Relaxed crystal structures

Hf8BC7 (Fm-3m), no spin, relaxed in r2SCAN:
{"group": "Fm-3m", "cell": {"a": 9.319}, "sites": [["B", "4a", 0, 0, 0], ["C", "4b", 0.5, 0.5, 0.5], ["C", "24d", 0, 0.25, 0.25], ["Hf", "24e", 0.2523, 0, 0], ["Hf", "8c", 0.25, 0.25, 0.25]]}

HfSe (Fm-3m), no spin, relaxed in r2SCAN:
{"group": "Fm-3m", "cell": {"a": 5.403}, "sites": [["Hf", "4a", 0, 0, 0], ["Se", "4b", 0.5, 0.5, 0.5]]}

HfS (Fm-3m), no spin, relaxed in r2SCAN:
{"group": "Fm-3m", "cell": {"a": 5.148}, "sites": [["Hf", "4a", 0, 0, 0], ["S", "4b", 0.5, 0.5, 0.5]]}

Hf3Al3C5 (P63/mmc), relaxed in PBEsol:
{"group": "P6_3/mmc", "cell": {"a": 3.307, "c": 27.257}, "sites": [["Hf", "2a", 0, 0, 0], ["Hf", "4f", "1/3", "2/3", 0.5942], ["Al", "2b", 0, 0, 0.25], ["Al", "4f", "1/3", "2/3", 0.176], ["C", "2c", "1/3", "2/3", 0.25], ["C", "4e", 0, 0, 0.1501], ["C", "4f", "1/3", "2/3", 0.0493]]}
